Relaxed structures from a DFT study of these cases:
- butanal adsorbed on amorphous MoO3 with 4.1 OH per nm² (a model of molybdenum's native oxide)
- the reaction O-H* + butanal → O-(butanal·H)* on amorphous MoO3 with 4.1 OH per nm² (a model of molybdenum's native oxide)
- the reaction butanal → butanal* (bound by its C and its O) on amorphous MoO3 with 4.1 OH per nm² (a model of molybdenum's native oxide)
- the reaction butanal → C4H7O* + H* (as an enolate) on amorphous MoO3 with 4.1 OH per nm² (a model of molybdenum's native oxide)
- the reaction butanal → C4H7O* + H* (by C-H scission) on amorphous MoO3 with 4.1 OH per nm² (a model of molybdenum's native oxide)

They can include metastable forms and reference structures, such as a clean host or a free molecule. Learned potentials proposed many of the starting structures, and made any amorphous part.

A slab (C4H14Mo24O76), relaxed in r2SCAN+rVV10 with the first 43 atoms held:
118
Lattice="13 0 0 -6.5 11.2583 0 0 0 32.5" pbc="T T F"
O -2.151 4.494 6
O -0.95 9.185 7.229
O 8.567 1.091 7.396
Mo -2.117 4.834 7.626
O -1.539 6.527 7.747
O 6.435 5.624 7.984
O 9.152 5.327 8.115
O -0.499 4.087 8.322
O 10.257 3.019 8.43
O 5.813 8.746 8.506
O 2.169 2.164 8.592
O 3.189 4.625 8.637
Mo -1.074 8.255 8.609
O 0.763 7.199 8.722
Mo 8.963 1.84 8.828
O 2.924 8.847 8.979
O 7.749 3.328 9.081
Mo 7.602 5.463 9.164
O -2.623 8.65 9.317
O 4.824 2.537 9.488
Mo 2.947 3.269 9.6
O 0.022 9.267 9.84
O 9.829 0.616 9.915
O -0.38 1.605 9.937
O 7.693 7.056 9.885
Mo 1.635 8.255 9.87
Mo -0.291 3.282 9.985
O -5.095 9.765 10.029
O 7.378 1.193 10.089
Mo 6.277 8.704 10.109
O -2.503 11.09 10.23
Mo 6.331 2.698 10.397
O 1.331 3.843 10.587
O 6.424 4.612 10.554
O -1.199 6.78 10.633
O 5.244 7.024 10.683
O 5.21 9.742 10.908
Mo -3.538 9.984 10.949
O 9.081 5.018 10.977
O -1.529 3.874 11.064
O 2.178 7.141 11.236
O 3.85 4.557 11.278
O 2.118 9.838 11.312
O 3.04 2.05 11.446
Mo 9.026 0.251 11.624
O 9.077 2.451 11.711
Mo 4.909 5.758 11.887
O -2.708 8.589 11.975
O 5.973 2.442 12.054
Mo 9.672 4.044 12.281
Mo -1.507 7.231 12.259
O -4.082 10.9 12.35
O 7.138 8.281 12.374
O 10.323 0.193 12.671
O 7.543 0.512 12.848
O 0.162 7.739 12.771
O -2.127 5.738 12.929
O 0.863 2.047 13.028
Mo 2.771 1.701 13.133
O 6.104 5.081 13.087
O 3.916 6.67 13.075
Mo 1.951 7.063 13.21
O 11.108 3.095 13.495
O 4.575 0.733 13.592
O 8.62 4.406 13.624
O 1.479 5.574 13.832
O 3.348 3.098 13.865
Mo 6.294 1.18 13.984
Mo 7.063 8.381 14.109
Mo -0.515 2.275 14.245
O -1.896 7.973 14.434
O 2.203 8.179 14.488
O 6.586 2.86 14.618
O 5.659 9.309 14.634
O 7.034 6.712 14.815
O -4.505 9.117 14.789
O 11.963 0.737 14.914
O 2.194 0.767 14.896
Mo 6.717 4.77 14.915
H -2.253 10.691 14.866
H 2.835 9.46 15.053
O 6.583 0.246 15.345
O 3.299 10.284 15.408
O 0.049 3.257 15.513
H -0.866 4.722 15.818
O 5.292 4.887 15.761
O -2.452 10.358 15.765
O -1.611 5.339 15.997
Mo -2.458 8.356 16.019
O 7.978 4.648 16.235
Mo 4.885 10.452 16.26
O -3.623 6.843 16.407
Mo -4.35 11.048 16.403
O 10.176 2.941 16.569
O -6.084 10.682 16.583
Mo 9.857 4.616 16.776
H 8.486 7.08 16.758
O -1.152 8.128 17.031
H 10.687 1.45 17.127
O 4.964 9.111 17.279
O 10.955 0.536 17.424
O -3.777 9.331 17.399
O 2.48 0.882 17.628
H 6.711 8.443 17.913
O 7.507 7.887 17.997
O 9.894 4.883 18.434
C -4.403 8.612 18.495
H -3.663 7.858 18.776
H -6.012 11.04 18.929
H 6.157 9.639 19.58
C -4.689 9.496 19.697
C 7.015 10.302 19.73
H -3.827 10.159 19.82
H -4.684 8.821 20.559
H 12.438 0.333 21.098
C -6.136 11.018 21.067
H 1.193 0.451 21.232
H 6.85 10.307 21.896

A slab (C4H14Mo24O76), relaxed in r2SCAN+rVV10 with the first 43 atoms held:
118
Lattice="13 0 0 -6.5 11.2583 0 0 0 32.5" pbc="T T F"
O -2.15 4.494 6
O -0.95 9.185 7.229
O 8.567 1.091 7.396
Mo -2.117 4.834 7.626
O -1.539 6.527 7.747
O 6.435 5.624 7.984
O 9.152 5.327 8.115
O -0.499 4.086 8.322
O 10.257 3.019 8.43
O 5.812 8.746 8.506
O 2.169 2.164 8.592
O 3.189 4.625 8.637
Mo -1.074 8.255 8.609
O 0.763 7.199 8.722
Mo 8.962 1.84 8.828
O 2.924 8.847 8.979
O 7.749 3.328 9.081
Mo 7.602 5.463 9.164
O -2.623 8.65 9.317
O 4.824 2.537 9.488
Mo 2.947 3.269 9.6
O 0.022 9.267 9.84
O 9.829 0.616 9.915
O -0.38 1.605 9.937
O 7.693 7.056 9.885
Mo 1.635 8.255 9.87
Mo -0.29 3.282 9.985
O -5.095 9.765 10.029
O 7.378 1.193 10.089
Mo 6.277 8.704 10.109
O -2.503 11.09 10.23
Mo 6.331 2.698 10.397
O 1.331 3.843 10.587
O 6.424 4.612 10.554
O -1.199 6.78 10.633
O 5.244 7.024 10.683
O 5.21 9.742 10.908
Mo -3.538 9.984 10.949
O 9.081 5.018 10.977
O -1.529 3.874 11.064
O 2.178 7.141 11.236
O 3.85 4.557 11.278
O 2.118 9.838 11.312
O 3.041 2.05 11.446
Mo 9.026 0.25 11.623
O 9.079 2.451 11.711
Mo 4.91 5.757 11.887
O -2.708 8.589 11.976
O 5.972 2.441 12.054
Mo 9.673 4.044 12.28
Mo -1.505 7.233 12.259
O -4.081 10.9 12.349
O 7.125 8.291 12.376
O 10.321 0.193 12.672
O 7.542 0.512 12.847
O 0.164 7.741 12.768
O -2.128 5.741 12.931
O 0.862 2.042 13.025
Mo 2.773 1.701 13.133
O 6.103 5.079 13.085
O 3.917 6.67 13.075
Mo 1.953 7.064 13.21
O 11.112 3.097 13.495
O 4.574 0.735 13.596
O 8.62 4.405 13.622
O 1.478 5.577 13.834
O 3.344 3.101 13.864
Mo 6.295 1.179 13.985
Mo 7.064 8.383 14.112
Mo -0.515 2.268 14.242
O -1.883 7.982 14.438
O 2.206 8.182 14.487
O 6.591 2.858 14.618
O 5.664 9.302 14.666
O 7.052 6.708 14.804
O -4.501 9.123 14.777
O 11.957 0.728 14.907
O 2.194 0.767 14.894
Mo 6.728 4.769 14.912
H -2.247 10.695 14.887
H 2.843 9.45 15.062
O 6.584 0.243 15.345
O 3.301 10.271 15.43
O 0.056 3.242 15.514
H -0.844 4.711 15.83
O 5.305 4.892 15.762
O -2.453 10.358 15.783
O -1.585 5.334 16.006
Mo -2.453 8.354 16.022
O 7.989 4.648 16.23
Mo 4.887 10.468 16.275
O -3.602 6.829 16.391
Mo -4.349 11.058 16.407
O 10.182 2.942 16.548
O -6.088 10.719 16.601
H 8.486 7.06 16.704
Mo 9.872 4.618 16.769
O -1.151 8.129 17.039
H 10.67 1.476 17.112
O 4.984 9.14 17.318
O 10.942 0.563 17.415
O -3.81 9.313 17.384
O 2.507 0.893 17.621
H 6.613 8.329 17.704
O 7.448 7.831 17.801
O 9.905 4.87 18.429
C -4.557 8.614 18.41
H -3.847 7.904 18.844
H -5.809 10.246 18.994
C -5.086 9.566 19.454
H -4.25 10.178 19.804
H 6.437 8.22 20.255
C 7.266 8.83 20.624
H 7.99 8.135 21.062
H 6.022 10.484 21.267
C 6.763 9.799 21.684
H -5.419 10.4 22.087
H 6.297 9.268 22.514

A slab (C4H14Mo24O76), relaxed in r2SCAN+rVV10 with the first 43 atoms held:
118
Lattice="13 0 0 -6.5 11.2583 0 0 0 32.5" pbc="T T F"
O -2.15 4.494 6
O -0.95 9.185 7.229
O 8.567 1.091 7.396
Mo -2.117 4.834 7.626
O -1.539 6.527 7.747
O 6.435 5.624 7.984
O 9.152 5.327 8.115
O -0.499 4.086 8.322
O 10.257 3.019 8.43
O 5.812 8.746 8.506
O 2.169 2.164 8.592
O 3.189 4.625 8.637
Mo -1.074 8.255 8.609
O 0.763 7.199 8.722
Mo 8.962 1.84 8.828
O 2.924 8.847 8.979
O 7.749 3.328 9.081
Mo 7.602 5.463 9.164
O -2.623 8.65 9.317
O 4.824 2.537 9.488
Mo 2.947 3.269 9.6
O 0.022 9.267 9.84
O 9.829 0.616 9.915
O -0.38 1.605 9.937
O 7.693 7.056 9.885
Mo 1.635 8.255 9.87
Mo -0.29 3.282 9.985
O -5.095 9.765 10.029
O 7.378 1.193 10.089
Mo 6.277 8.704 10.109
O -2.503 11.09 10.23
Mo 6.331 2.698 10.397
O 1.331 3.843 10.587
O 6.424 4.612 10.554
O -1.199 6.78 10.633
O 5.244 7.024 10.683
O 5.21 9.742 10.908
Mo -3.538 9.984 10.949
O 9.081 5.018 10.977
O -1.529 3.874 11.064
O 2.178 7.141 11.236
O 3.85 4.557 11.278
O 2.118 9.838 11.312
O 3.045 2.049 11.434
Mo 9.02 0.252 11.619
O 9.083 2.442 11.681
Mo 4.91 5.76 11.895
O -2.708 8.593 11.99
O 5.966 2.441 12.054
Mo 9.671 4.03 12.267
Mo -1.515 7.226 12.257
O -4.086 10.898 12.346
O 7.098 8.299 12.408
O 10.316 0.2 12.666
O 7.527 0.509 12.836
O 0.138 7.732 12.794
O 0.831 2.021 12.948
O -2.144 5.743 12.949
Mo 2.744 1.706 13.114
O 6.1 5.143 13.115
O 3.897 6.672 13.079
Mo 1.945 7.025 13.208
O 11.084 3.089 13.511
O 4.537 0.751 13.614
O 8.569 4.373 13.563
O 1.445 5.514 13.756
O 3.285 3.111 13.856
Mo 6.277 1.158 13.982
Mo 7.057 8.378 14.145
Mo -0.529 2.219 14.193
O -1.968 7.999 14.51
O 2.151 8.088 14.538
O 6.601 2.822 14.626
O 5.642 9.242 14.737
O -4.525 9.156 14.811
O 11.924 0.694 14.858
O 2.097 0.79 14.866
Mo 6.826 4.724 14.925
O 7.198 6.713 14.863
H -2.306 10.782 14.919
H 2.814 9.427 15.104
O 6.557 0.196 15.325
O 3.265 10.271 15.397
O 0.07 3.152 15.482
H -0.741 4.685 15.826
O 5.426 4.884 15.821
O -2.524 10.441 15.813
H 8.575 6.791 16.021
O 8.127 4.648 16.137
Mo -2.53 8.44 16.073
H 1.37 5.869 16.17
Mo 4.827 10.477 16.306
O -1.198 5.34 16.387
Mo -4.43 11.147 16.417
O -3.617 6.856 16.581
O -6.155 10.771 16.647
H 3.673 6.468 16.857
O -1.22 8.293 17.086
C 1.673 5.706 17.207
H 10.595 1.532 17.295
O 10.07 3.195 17.331
H 1.983 4.657 17.275
O 4.865 9.167 17.345
O 10.85 0.583 17.419
O -3.885 9.416 17.411
C 2.837 6.627 17.539
H 2.534 7.673 17.461
O 2.428 1.035 17.578
Mo 9.616 4.835 17.566
C -0.724 5.14 17.734
H -0.522 4.064 17.86
H -4.582 8.92 17.855
C 0.477 5.962 18.118
H 0.209 7.017 18.1
O -1.865 5.467 18.497
H 3.202 6.462 18.556
O 8.541 4.899 18.845
H 0.721 5.703 19.153

A slab (C4H14Mo24O76), relaxed in r2SCAN+rVV10 with the first 43 atoms held:
118
Lattice="13 0 0 -6.5 11.2583 0 0 0 32.5" pbc="T T F"
O -2.151 4.494 6
O -0.95 9.185 7.229
O 8.567 1.091 7.396
Mo -2.117 4.834 7.626
O -1.539 6.527 7.747
O 6.435 5.624 7.984
O 9.152 5.327 8.115
O -0.499 4.087 8.322
O 10.257 3.019 8.43
O 5.813 8.746 8.506
O 2.169 2.164 8.592
O 3.189 4.625 8.637
Mo -1.074 8.255 8.609
O 0.763 7.199 8.722
Mo 8.963 1.84 8.828
O 2.924 8.847 8.979
O 7.749 3.328 9.081
Mo 7.602 5.463 9.164
O -2.623 8.65 9.317
O 4.824 2.537 9.488
Mo 2.947 3.269 9.6
O 0.022 9.267 9.84
O 9.829 0.616 9.915
O -0.38 1.605 9.937
O 7.693 7.056 9.885
Mo 1.635 8.255 9.87
Mo -0.291 3.282 9.985
O -5.095 9.765 10.029
O 7.378 1.193 10.089
Mo 6.277 8.704 10.109
O -2.503 11.09 10.23
Mo 6.331 2.698 10.397
O 1.331 3.843 10.587
O 6.424 4.612 10.554
O -1.199 6.78 10.633
O 5.244 7.024 10.683
O 5.21 9.742 10.908
Mo -3.538 9.984 10.949
O 9.081 5.018 10.977
O -1.529 3.874 11.064
O 2.178 7.141 11.236
O 3.85 4.557 11.278
O 2.118 9.838 11.312
O 3.048 2.053 11.447
Mo 9.026 0.25 11.621
O 9.072 2.452 11.711
Mo 4.912 5.757 11.885
O -2.709 8.589 11.975
O 5.97 2.436 12.053
Mo 9.676 4.041 12.278
Mo -1.509 7.231 12.26
O -4.083 10.903 12.347
O 7.095 8.289 12.388
O 10.326 0.198 12.664
O 7.537 0.497 12.841
O 0.157 7.736 12.784
O -2.128 5.738 12.929
O 0.866 2.07 13.001
Mo 2.767 1.699 13.131
O 6.114 5.073 13.077
O 3.925 6.67 13.077
Mo 1.961 7.084 13.215
O 11.111 3.105 13.481
O 4.568 0.732 13.604
O 8.623 4.409 13.624
O 3.345 3.089 13.876
O 1.501 5.607 13.876
Mo 6.295 1.16 13.985
Mo 7.034 8.376 14.126
Mo -0.5 2.299 14.23
O -1.938 7.975 14.445
O 2.227 8.224 14.467
O 6.632 2.835 14.607
O 5.633 9.279 14.7
O 7.036 6.695 14.819
O -4.54 9.131 14.783
O 2.142 0.756 14.878
O 12.002 0.759 14.896
Mo 6.755 4.748 14.888
H -2.263 10.718 14.888
H 2.852 9.567 15.021
O 6.581 0.221 15.343
O 3.304 10.398 15.349
O 0.072 3.289 15.492
O 5.32 4.833 15.738
H -0.827 4.752 15.821
O -2.48 10.377 15.78
O -1.561 5.375 16.028
Mo -2.458 8.373 16.04
O 8 4.656 16.227
Mo 4.861 10.511 16.282
Mo -4.386 11.063 16.402
O 10.206 2.967 16.451
O -3.591 6.848 16.472
O -6.119 10.689 16.641
Mo 9.891 4.631 16.756
H 3.481 6.653 16.921
H 8.524 7.041 16.876
H 5.691 6.795 16.951
O -1.112 8.186 17.003
H 10.678 1.541 17.063
O 4.79 9.193 17.32
O 10.924 0.629 17.395
O -3.808 9.34 17.379
O 2.479 0.925 17.587
H 2.274 5.656 17.714
H -4.509 8.842 17.831
C 3.073 6.376 17.896
C 6.14 7.003 17.934
O 7.304 7.383 17.992
H 2.629 7.274 18.331
O 9.921 4.791 18.425
H 4.533 4.863 18.383
C 4.132 5.784 18.818
C 5.287 6.744 19.121
H 4.894 7.718 19.439
H 3.674 5.497 19.767
H 5.934 6.394 19.93
